Relaxed crystal structures

PdTe6Cl2 (P21/c), relaxed in r2SCAN+rVV10:
{"group": "P2_1/c", "cell": {"a": 4.548, "b": 9.185, "c": 14.381, "beta": 103.94}, "sites": [["Pd", "2a", 0, 0, 0], ["Te", "4e", -0.0147, 0.1478, 0.3484], ["Te", "4e", 0.2057, 0.7372, 0.991], ["Te", "4e", 0.2429, 0.1309, 0.6612], ["Cl", "4e", 0.3797, 0.033, 0.1382]]}

Te2Cl (Cm), relaxed in r2SCAN+rVV10:
{"group": "Cm", "cell": {"a": 13.427, "b": 3.958, "c": 7.834, "beta": 115.22}, "sites": [["Te", "2a", 0.046, 0, 0.204], ["Te", "2a", 1.0044, 0, 0.7155], ["Te", "2a", 0.3807, 0, 0.0918], ["Te", "2a", 0.3488, 0, 0.6818], ["Cl", "2a", 0.7115, 0, 0.2654], ["Cl", "2a", 0.6719, 0, 0.7351]]}

Te6BrCl2 (C2/m), relaxed in r2SCAN+rVV10:
{"group": "C2/m", "cell": {"a": 13.448, "b": 3.999, "c": 23.999, "beta": 115.5}, "sites": [["Te", "4i", 0.0446, 0, 0.0671], ["Te", "4i", 0.405, 0, 0.0803], ["Te", "4i", 0.7463, 0, 0.2408], ["Te", "4i", 0.3996, 0, 0.2482], ["Te", "4i", 0.7764, 0, 0.3726], ["Te", "4i", 0.443, 0, 0.4121], ["Cl", "4i", 0.7678, 0, 0.0922], ["Cl", "4i", 0.0599, 0, 0.2506], ["Br", "4i", 0.1202, 0, 0.4492]]}

Te6ICl2 (C2/m), relaxed in r2SCAN+rVV10:
{"group": "C2/m", "cell": {"a": 12.628, "b": 12.158, "c": 8.79, "beta": 108.85}, "sites": [["Te", "4i", 0.0635, 0, 0.1652], ["Te", "8j", 0.0648, 0.3349, 0.1641], ["Te", "4i", 0.4383, 0, 0.2599], ["Te", "8j", 0.4346, 0.3313, 0.2591], ["I", "4i", 0.8099, 0, 0.4026], ["Cl", "8j", 0.8236, 0.3297, 0.3687]]}

Te6ICl2 (Cm), relaxed in r2SCAN+rVV10:
{"group": "Cm", "cell": {"a": 13.997, "b": 11.986, "c": 9.084, "beta": 125.89}, "sites": [["Te", "2a", 0.0832, 0, 0.2014], ["Te", "4b", 0.0799, 0.3311, 0.1854], ["Te", "2a", 0.8759, 0, 0.8051], ["Te", "4b", 0.8694, 0.332, 0.7874], ["Te", "2a", 0.4906, 0, 0.2962], ["Te", "4b", 0.49, 0.3298, 0.3043], ["Te", "2a", 0.2371, 0, 0.8159], ["Te", "4b", 0.2384, 0.3316, 0.8196], ["I", "2a", 0.8646, 0, 0.4028], ["I", "2a", 0.5856, 0, 0.8554], ["Cl", "4b", 0.8875, 0.3371, 0.3841], ["Cl", "4b", 0.6072, 0.3346, 0.8604]]}

Te2Cl (C2/m), relaxed in r2SCAN+rVV10:
{"group": "C2/m", "cell": {"a": 20.366, "b": 4.008, "c": 4.841, "beta": 99.8}, "sites": [["Te", "4i", 0.0591, 0, 0.2031], ["Te", "4i", 0.6276, 0, 0.9346], ["Cl", "4i", 0.191, 0, 0.6779]]}

Te6BrCl2 (Cm), relaxed in r2SCAN+rVV10:
{"group": "Cm", "cell": {"a": 13.28, "b": 11.939, "c": 9.001, "beta": 125.27}, "sites": [["Te", "2a", 0.0837, 0, 0.196], ["Te", "4b", 0.0847, 0.3331, 0.2018], ["Te", "2a", 0.8634, 0, 0.8012], ["Te", "4b", 0.8654, 0.3339, 0.8067], ["Te", "2a", 0.4903, 0, 0.3151], ["Te", "4b", 0.4902, 0.335, 0.3133], ["Te", "2a", 0.2263, 0, 0.8336], ["Te", "4b", 0.2263, 0.3332, 0.832], ["Cl", "2a", 0.8812, 0, 0.4041], ["Br", "4b", 0.8713, 0.3319, 0.4103], ["Cl", "2a", 0.5872, 0, 0.8791], ["Cl", "4b", 0.586, 0.3328, 0.8776]]}

Te6ICl2 (Cm), relaxed in r2SCAN+rVV10:
{"group": "Cm", "cell": {"a": 13.479, "b": 12.014, "c": 9.279, "beta": 125.75}, "sites": [["Te", "2a", 0.079, 0, 0.182], ["Te", "4b", 0.0803, 0.3332, 0.1955], ["Te", "2a", 0.8535, 0, 0.8057], ["Te", "4b", 0.8558, 0.3347, 0.815], ["Te", "2a", 0.4933, 0, 0.315], ["Te", "4b", 0.4937, 0.3368, 0.3096], ["Te", "2a", 0.2194, 0, 0.8435], ["Te", "4b", 0.2206, 0.3333, 0.8415], ["Cl", "2a", 0.8901, 0, 0.4025], ["I", "4b", 0.8703, 0.3286, 0.4204], ["Cl", "2a", 0.5838, 0, 0.883], ["Cl", "4b", 0.5818, 0.3314, 0.8807]]}

Se6BrCl2 (Cm), relaxed in r2SCAN+rVV10:
{"group": "Cm", "cell": {"a": 12.622, "b": 10.693, "c": 7.924, "beta": 116.81}, "sites": [["Se", "2a", 0.075, 0, 0.179], ["Se", "4b", 0.0746, 0.3342, 0.1831], ["Se", "2a", 0.924, 0, 0.8201], ["Se", "4b", 0.9264, 0.3339, 0.8247], ["Se", "2a", 0.4815, 0, 0.2895], ["Se", "4b", 0.4821, 0.3349, 0.2874], ["Se", "2a", 0.2892, 0, 0.8229], ["Se", "4b", 0.2892, 0.3336, 0.8216], ["Cl", "2a", 0.8646, 0, 0.3796], ["Br", "4b", 0.8521, 0.3303, 0.386], ["Cl", "2a", 0.6372, 0, 0.8345], ["Cl", "4b", 0.6362, 0.3335, 0.8354]]}

Te6BrCl2 (Cm), relaxed in r2SCAN+rVV10:
{"group": "Cm", "cell": {"a": 13.571, "b": 11.927, "c": 8.659, "beta": 123.29}, "sites": [["Te", "2a", 0.0826, 0, 0.2014], ["Te", "4b", 0.0822, 0.3348, 0.2013], ["Te", "2a", 0.8943, 0, 0.7896], ["Te", "4b", 0.8942, 0.3337, 0.7903], ["Te", "2a", 0.4759, 0, 0.2987], ["Te", "4b", 0.4768, 0.3332, 0.2976], ["Te", "2a", 0.2508, 0, 0.8006], ["Te", "4b", 0.2504, 0.3343, 0.8007], ["Cl", "2a", 0.8605, 0, 0.3728], ["Cl", "4b", 0.8599, 0.3322, 0.3757], ["Cl", "2a", 0.6065, 0, 0.8462], ["Br", "4b", 0.6027, 0.3325, 0.8579]]}

Te6ICl2 (Cm), relaxed in r2SCAN+rVV10:
{"group": "Cm", "cell": {"a": 40.195, "b": 4.02, "c": 9.211, "beta": 125.62}, "sites": [["Te", "2a", 0.0267, 0, 0.191], ["Te", "2a", 0.3684, 0, 0.1841], ["Te", "2a", 0.6973, 0, 0.1779], ["Te", "2a", 0.2911, 0, 0.8096], ["Te", "2a", 0.6214, 0, 0.8028], ["Te", "2a", 0.9556, 0, 0.7971], ["Te", "2a", 0.1691, 0, 0.3029], ["Te", "2a", 0.4959, 0, 0.3027], ["Te", "2a", 0.8398, 0, 0.3058], ["Te", "2a", 0.076, 0, 0.8327], ["Te", "2a", 0.4101, 0, 0.8225], ["Te", "2a", 0.7463, 0, 0.8425], ["Cl", "2a", 0.1982, 0, 0.8705], ["Cl", "2a", 0.5297, 0, 0.8704], ["Cl", "2a", 0.865, 0, 0.8698], ["I", "2a", 0.2954, 0, 0.4005], ["I", "2a", 0.6269, 0, 0.4062], ["Cl", "2a", 0.9626, 0, 0.4026]]}

Te6ICl2 (Cm), relaxed in r2SCAN+rVV10:
{"group": "Cm", "cell": {"a": 15.26, "b": 4.017, "c": 20.091, "beta": 101.23}, "sites": [["Te", "2a", 0.0904, 0, 0.9897], ["Te", "2a", 0.4144, 0, 0.6839], ["Te", "2a", 0.7557, 0, 0.3424], ["Te", "2a", 0.2131, 0, 0.6531], ["Te", "2a", 0.554, 0, 0.3155], ["Te", "2a", 0.8927, 0, 0.9865], ["Te", "2a", 0.2697, 0, 0.2441], ["Te", "2a", 0.5908, 0, 0.8894], ["Te", "2a", 0.9314, 0, 0.5864], ["Te", "2a", 0.0235, 0, 0.2146], ["Te", "2a", 0.343, 0, 0.8871], ["Te", "2a", 0.6843, 0, 0.5522], ["Cl", "2a", 0.1516, 0, 0.4446], ["Cl", "2a", 0.4963, 0, 0.1078], ["Cl", "2a", 0.7976, 0, 0.7821], ["I", "2a", 0.4274, 0, 0.4664], ["I", "2a", 0.7629, 0, 0.1231], ["Cl", "2a", 0.084, 0, 0.7897]]}

Te6ICl2 (Cm), relaxed in r2SCAN+rVV10:
{"group": "Cm", "cell": {"a": 40.158, "b": 4.016, "c": 11.051, "beta": 137.23}, "sites": [["Te", "2a", 0.963, 0, 0.809], ["Te", "2a", 0.3099, 0, 0.8331], ["Te", "2a", 0.647, 0, 0.8577], ["Te", "2a", 0.3597, 0, 0.2064], ["Te", "2a", 0.6954, 0, 0.2314], ["Te", "2a", 0.0255, 0, 0.2035], ["Te", "2a", 0.0763, 0, 0.7263], ["Te", "2a", 0.3957, 0, 0.7056], ["Te", "2a", 0.7404, 0, 0.7118], ["Te", "2a", 0.1374, 0, 0.1865], ["Te", "2a", 0.4732, 0, 0.188], ["Te", "2a", 0.8058, 0, 0.1857], ["Cl", "2a", 0.2518, 0, 0.1754], ["Cl", "2a", 0.5745, 0, 0.1293], ["Cl", "2a", 0.9124, 0, 0.1439], ["I", "2a", 0.1635, 0, 0.6123], ["I", "2a", 0.4975, 0, 0.611], ["Cl", "2a", 0.831, 0, 0.6181]]}

Te6BrCl2 (Cm), relaxed in HSE06+D3:
{"group": "Cm", "cell": {"a": 12.985, "b": 11.797, "c": 8.764, "beta": 125.8}, "sites": [["Te", "2a", 0.0815, 0, 0.192], ["Te", "4b", 0.0829, 0.333, 0.1983], ["Te", "2a", 0.8592, 0, 0.7949], ["Te", "4b", 0.8614, 0.334, 0.801], ["Te", "2a", 0.4888, 0, 0.3152], ["Te", "4b", 0.4881, 0.3351, 0.3132], ["Te", "2a", 0.2195, 0, 0.8257], ["Te", "4b", 0.2194, 0.3331, 0.8236], ["Cl", "2a", 0.8738, 0, 0.399], ["Br", "4b", 0.8641, 0.3321, 0.4046], ["Cl", "2a", 0.5791, 0, 0.8733], ["Cl", "4b", 0.5773, 0.3328, 0.8706]]}
